Relaxed structures from a DFT study of these cases:
- interstitial N in Ru (P63/mmc)
- a neutral Ru vacancy in Ru (P63/mmc)
- N trapped at a vacancy in Ru (P63/mmc)
- N migration by the interstitial mechanism in Ru (P63/mmc)

They can include metastable forms, forms that only their symmetry keeps from distorting, and reference structures, such as a clean host or a free molecule. Many lattices were held, and may come from another functional. Learned potentials proposed many of the starting structures, and made any amorphous part.

A supercell (1 N and 96 Ru atoms), relaxed in r2SCAN:
97
Lattice="10.8188 0 0 -5.4094 9.3694 0 0 0 12.783" pbc="T T T"
Ru -0.037 1.583 1.039
Ru 5.446 1.583 1.039
Ru 2.704 1.685 1.03
Ru -2.705 6.203 1.039
Ru -4.164 8.527 1.03
Ru -1.246 8.527 1.03
Ru 8.114 1.556 1.067
Ru -1.348 3.907 1.067
Ru 1.362 3.897 1.064
Ru 4.047 3.897 1.064
Ru 6.757 3.907 1.067
Ru 2.704 6.247 1.062
Ru -0.001 6.259 1.064
Ru 5.41 6.259 1.064
Ru 1.341 8.584 1.064
Ru 4.068 8.584 1.064
N 2.705 -0.001 2.126
Ru 1.248 0.841 3.232
Ru 4.161 0.841 3.232
Ru 6.75 0.786 3.198
Ru 9.478 0.786 3.198
Ru 0.001 3.111 3.198
Ru 5.408 3.111 3.198
Ru 8.114 3.123 3.2
Ru 2.704 3.166 3.223
Ru -1.363 5.473 3.198
Ru 1.347 5.463 3.195
Ru 4.062 5.463 3.195
Ru 6.772 5.473 3.198
Ru -2.705 7.687 3.232
Ru 0.037 7.787 3.223
Ru 2.704 7.814 3.195
Ru 5.372 7.787 3.223
Ru 2.704 1.569 5.343
Ru 8.114 1.56 5.329
Ru -1.351 3.905 5.329
Ru 1.351 3.91 5.334
Ru 4.058 3.91 5.334
Ru 6.76 3.905 5.329
Ru 0.004 6.242 5.334
Ru 2.704 6.247 5.32
Ru 5.405 6.242 5.334
Ru -4.063 8.585 5.343
Ru -1.347 8.585 5.343
Ru 1.358 8.587 5.334
Ru 4.051 8.587 5.334
Ru -0.011 1.568 5.352
Ru 5.42 1.568 5.352
Ru -2.705 6.234 5.352
Ru 1.351 0.782 7.458
Ru 4.058 0.782 7.458
Ru 6.766 0.782 7.461
Ru 9.463 0.782 7.461
Ru -0.003 3.126 7.461
Ru 2.705 3.127 7.458
Ru 5.412 3.126 7.461
Ru 8.114 3.123 7.454
Ru -1.351 5.462 7.461
Ru 1.355 5.468 7.457
Ru 4.054 5.468 7.457
Ru 6.76 5.462 7.46
Ru -2.705 7.806 7.458
Ru 0.003 7.806 7.458
Ru 2.704 7.805 7.457
Ru 5.406 7.806 7.458
Ru -0.003 1.564 9.587
Ru 2.704 1.564 9.587
Ru 5.412 1.564 9.587
Ru 8.114 1.565 9.588
Ru -1.356 3.902 9.587
Ru 1.351 3.908 9.584
Ru 4.058 3.908 9.584
Ru 6.765 3.902 9.587
Ru -2.705 6.243 9.587
Ru 0.003 6.243 9.584
Ru 2.705 6.247 9.59
Ru 5.407 6.243 9.584
Ru -4.059 8.588 9.587
Ru -1.351 8.588 9.587
Ru 1.356 8.588 9.584
Ru 4.053 8.588 9.584
Ru 1.347 0.784 11.701
Ru 4.062 0.784 11.701
Ru 6.767 0.783 11.711
Ru 9.461 0.783 11.711
Ru -0.004 3.128 11.711
Ru 2.705 3.136 11.692
Ru 5.414 3.128 11.711
Ru 8.114 3.123 11.725
Ru -1.351 5.46 11.711
Ru 1.351 5.465 11.716
Ru 4.058 5.465 11.716
Ru 6.76 5.46 11.711
Ru -2.705 7.802 11.701
Ru 0.011 7.801 11.692
Ru 2.705 7.81 11.716
Ru 5.398 7.802 11.692

A supercell (1 N and 96 Ru atoms), relaxed in r2SCAN:
97
Lattice="10.8188 0 0 -5.4094 9.3694 0 0 0 12.783" pbc="T T T"
Ru -0.001 1.561 0.721
Ru 2.717 1.559 1.041
Ru 8.1 1.559 1.041
Ru -1.358 3.916 1.041
Ru 1.356 3.916 1.042
Ru -4.05 8.578 1.041
Ru 4.048 8.578 1.041
Ru 5.408 1.558 1.064
Ru 4.052 3.901 1.067
Ru 6.765 3.901 1.067
Ru -2.703 6.247 1.064
Ru -0.001 6.24 1.07
Ru 2.7 6.248 1.064
Ru 5.408 6.251 1.067
Ru -1.358 8.591 1.07
Ru 1.356 8.591 1.07
N 0.001 1.561 2.565
Ru 4.061 0.791 3.197
Ru 6.757 0.791 3.197
Ru 2.717 3.13 3.202
Ru 5.408 3.121 3.195
Ru 8.1 3.131 3.202
Ru -1.365 5.464 3.196
Ru 1.362 5.464 3.196
Ru 4.054 5.466 3.195
Ru 6.762 5.466 3.195
Ru -2.712 7.798 3.197
Ru -0.001 7.808 3.195
Ru 2.711 7.799 3.197
Ru 5.408 7.792 3.202
Ru 1.492 0.699 3.322
Ru 9.326 0.7 3.321
Ru -0.001 3.285 3.321
Ru 5.408 1.56 5.33
Ru 4.057 3.904 5.336
Ru 6.76 3.904 5.336
Ru -2.705 6.247 5.33
Ru 2.702 6.247 5.33
Ru 5.408 6.245 5.336
Ru -0.001 6.254 5.332
Ru -1.347 8.585 5.333
Ru 1.345 8.585 5.333
Ru -0.001 1.562 5.376
Ru 2.731 1.575 5.358
Ru 8.087 1.575 5.357
Ru -1.379 3.92 5.357
Ru 1.377 3.92 5.357
Ru -4.057 8.558 5.357
Ru 4.055 8.559 5.357
Ru 1.358 0.777 7.464
Ru 4.063 0.777 7.461
Ru 6.754 0.777 7.461
Ru 9.459 0.777 7.464
Ru -0.001 3.131 7.464
Ru 2.711 3.127 7.468
Ru 5.409 3.123 7.458
Ru 8.106 3.127 7.468
Ru -1.354 5.473 7.461
Ru 1.351 5.473 7.461
Ru 4.056 5.465 7.458
Ru 6.76 5.465 7.458
Ru -2.699 7.803 7.461
Ru -0.001 7.807 7.464
Ru 2.697 7.803 7.462
Ru 5.408 7.8 7.468
Ru -0.001 1.561 9.587
Ru 2.718 1.566 9.577
Ru 5.408 1.561 9.588
Ru 8.099 1.566 9.577
Ru -1.364 3.914 9.577
Ru 1.362 3.914 9.577
Ru 4.06 3.906 9.587
Ru 6.757 3.906 9.587
Ru -2.706 6.246 9.588
Ru -0.001 6.248 9.595
Ru 2.704 6.246 9.588
Ru 5.408 6.241 9.586
Ru -4.055 8.573 9.577
Ru -1.351 8.587 9.595
Ru 1.349 8.587 9.595
Ru 4.053 8.574 9.577
Ru 1.408 0.747 11.645
Ru 9.408 0.747 11.645
Ru -0.001 3.189 11.645
Ru 4.057 0.782 11.716
Ru 6.759 0.782 11.716
Ru 2.712 3.128 11.708
Ru 5.408 3.125 11.723
Ru 8.105 3.128 11.708
Ru -1.356 5.466 11.716
Ru 1.353 5.465 11.716
Ru 4.058 5.464 11.722
Ru 6.758 5.464 11.722
Ru -2.707 7.805 11.716
Ru -0.001 7.807 11.729
Ru 2.704 7.806 11.716
Ru 5.408 7.798 11.708

A supercell (1 N and 95 Ru atoms), relaxed in r2SCAN:
96
Lattice="10.8188 0 0 -5.4094 9.3694 0 0 0 12.783" pbc="T T T"
Ru 2.731 1.563 1.045
Ru 8.087 1.563 1.045
Ru -1.367 3.926 1.045
Ru 1.367 3.926 1.045
Ru -4.045 8.565 1.045
Ru 4.045 8.565 1.045
Ru 5.409 1.558 1.062
Ru 4.059 3.905 1.058
Ru 6.76 3.905 1.059
Ru -2.702 6.248 1.063
Ru 0 6.248 1.065
Ru 2.701 6.248 1.063
Ru 5.409 6.244 1.058
Ru -1.351 8.587 1.065
Ru 1.35 8.587 1.065
N 0 1.562 2.101
Ru 1.388 0.76 3.201
Ru 4.053 0.78 3.194
Ru 6.766 0.781 3.194
Ru 9.431 0.76 3.201
Ru 2.717 3.13 3.18
Ru 5.409 3.124 3.197
Ru 8.102 3.13 3.18
Ru 0 3.164 3.2
Ru -1.35 5.462 3.194
Ru 1.35 5.462 3.194
Ru 4.058 5.465 3.197
Ru 6.761 5.465 3.197
Ru -2.707 7.811 3.194
Ru 0 7.807 3.201
Ru 2.707 7.811 3.194
Ru 5.409 7.795 3.18
Ru 2.705 1.566 5.319
Ru 5.409 1.561 5.327
Ru 8.113 1.566 5.319
Ru -1.356 3.902 5.319
Ru 1.356 3.902 5.319
Ru 4.053 3.901 5.33
Ru 6.766 3.901 5.33
Ru -2.704 6.246 5.328
Ru 0 6.245 5.328
Ru 2.704 6.246 5.327
Ru 5.409 6.251 5.33
Ru -4.061 8.586 5.319
Ru -1.353 8.589 5.328
Ru 1.353 8.589 5.328
Ru 4.061 8.586 5.319
Ru 0 1.562 5.372
Ru 1.357 0.778 7.463
Ru 4.055 0.78 7.454
Ru 6.763 0.78 7.453
Ru 9.461 0.778 7.463
Ru 0 3.128 7.463
Ru 2.702 3.122 7.48
Ru 5.409 3.124 7.454
Ru 8.116 3.122 7.48
Ru -1.351 5.464 7.454
Ru 1.351 5.464 7.454
Ru 4.058 5.465 7.454
Ru 6.76 5.465 7.454
Ru -2.705 7.809 7.454
Ru 0 7.808 7.457
Ru 2.705 7.809 7.453
Ru 5.409 7.81 7.48
Ru 0 1.561 9.609
Ru 2.703 1.558 9.588
Ru 5.409 1.562 9.581
Ru 8.116 1.558 9.587
Ru -1.349 3.904 9.588
Ru 1.348 3.904 9.587
Ru 4.057 3.904 9.589
Ru 6.762 3.904 9.589
Ru -2.705 6.246 9.581
Ru 0 6.244 9.587
Ru 2.705 6.246 9.581
Ru 5.409 6.246 9.589
Ru -4.055 8.592 9.588
Ru -1.354 8.589 9.588
Ru 1.354 8.589 9.588
Ru 4.055 8.592 9.588
Ru 1.332 0.792 11.713
Ru 4.061 0.778 11.713
Ru 6.757 0.778 11.713
Ru 9.486 0.792 11.712
Ru 0 3.1 11.712
Ru 2.698 3.119 11.726
Ru 5.409 3.125 11.71
Ru 8.12 3.119 11.726
Ru -1.353 5.47 11.713
Ru 1.352 5.47 11.713
Ru 4.058 5.465 11.709
Ru 6.76 5.465 11.71
Ru -2.7 7.805 11.713
Ru 0 7.807 11.715
Ru 2.7 7.805 11.713
Ru 5.409 7.815 11.726

A supercell (1 N and 95 Ru atoms), relaxed in r2SCAN:
96
Lattice="10.8188 0 0 -5.4094 9.3694 0 0 0 12.783" pbc="T T T"
N 1.261 2.289 0.101
Ru 2.766 1.488 1.11
Ru 5.426 1.561 1.066
Ru 8.133 1.558 1.069
Ru -1.392 3.922 1.089
Ru 4.085 3.919 1.092
Ru 6.758 3.9 1.064
Ru 1.32 3.992 1.109
Ru 0.011 6.241 1.069
Ru 5.405 6.243 1.064
Ru -2.695 6.251 1.065
Ru 2.714 6.259 1.066
Ru -4.06 8.544 1.089
Ru -1.351 8.599 1.069
Ru 1.348 8.585 1.07
Ru 4.065 8.605 1.069
Ru 1.325 0.777 3.205
Ru 4.077 0.777 3.212
Ru 6.763 0.778 3.199
Ru 9.507 0.803 3.186
Ru -0.016 3.099 3.205
Ru 2.698 3.118 3.213
Ru 5.415 3.125 3.205
Ru 8.116 3.119 3.187
Ru -1.353 5.472 3.204
Ru 1.36 5.483 3.212
Ru 4.062 5.468 3.205
Ru 6.764 5.466 3.197
Ru -2.699 7.802 3.204
Ru -0.002 7.806 3.202
Ru 2.704 7.809 3.199
Ru 5.407 7.81 3.187
Ru 0.001 1.561 5.319
Ru 2.703 1.556 5.323
Ru 5.415 1.561 5.334
Ru 8.12 1.556 5.32
Ru -1.35 3.902 5.319
Ru 1.348 3.903 5.322
Ru 4.055 3.902 5.326
Ru 6.764 3.904 5.324
Ru -2.708 6.244 5.331
Ru -0.001 6.247 5.331
Ru 2.708 6.25 5.334
Ru 5.411 6.246 5.324
Ru -4.056 8.59 5.319
Ru -1.351 8.585 5.331
Ru 1.354 8.589 5.323
Ru 4.056 8.595 5.32
Ru 8.11 3.116 7.446
Ru 5.402 7.806 7.446
Ru 1.35 0.776 7.46
Ru 4.057 0.777 7.456
Ru 6.764 0.778 7.459
Ru 9.462 0.777 7.455
Ru -0.005 3.122 7.46
Ru 2.698 3.118 7.461
Ru 5.408 3.122 7.456
Ru -1.357 5.465 7.457
Ru 1.35 5.466 7.456
Ru 4.057 5.463 7.456
Ru 6.759 5.463 7.463
Ru -2.706 7.803 7.457
Ru 0 7.807 7.458
Ru 2.704 7.809 7.459
Ru -0.011 1.554 9.577
Ru 2.701 1.551 9.581
Ru 5.41 1.559 9.581
Ru 8.112 1.559 9.593
Ru -1.371 3.904 9.566
Ru 1.343 3.905 9.581
Ru 4.051 3.899 9.572
Ru 6.757 3.893 9.591
Ru -2.706 6.245 9.587
Ru -0.004 6.247 9.583
Ru 2.704 6.246 9.581
Ru 5.399 6.246 9.591
Ru -4.066 8.571 9.567
Ru -1.353 8.583 9.583
Ru 1.35 8.586 9.591
Ru 4.055 8.587 9.594
Ru 1.33 0.69 11.709
Ru 4.094 0.76 11.7
Ru 6.762 0.781 11.72
Ru 9.464 0.779 11.715
Ru -0.089 3.148 11.709
Ru 2.742 3.143 11.735
Ru 5.389 3.122 11.718
Ru 8.128 3.121 11.729
Ru -1.347 5.448 11.713
Ru 4.046 5.447 11.717
Ru 1.354 5.506 11.7
Ru 6.759 5.463 11.712
Ru -2.716 7.82 11.714
Ru -0.008 7.802 11.715
Ru 2.706 7.806 11.72
Ru 5.415 7.819 11.729
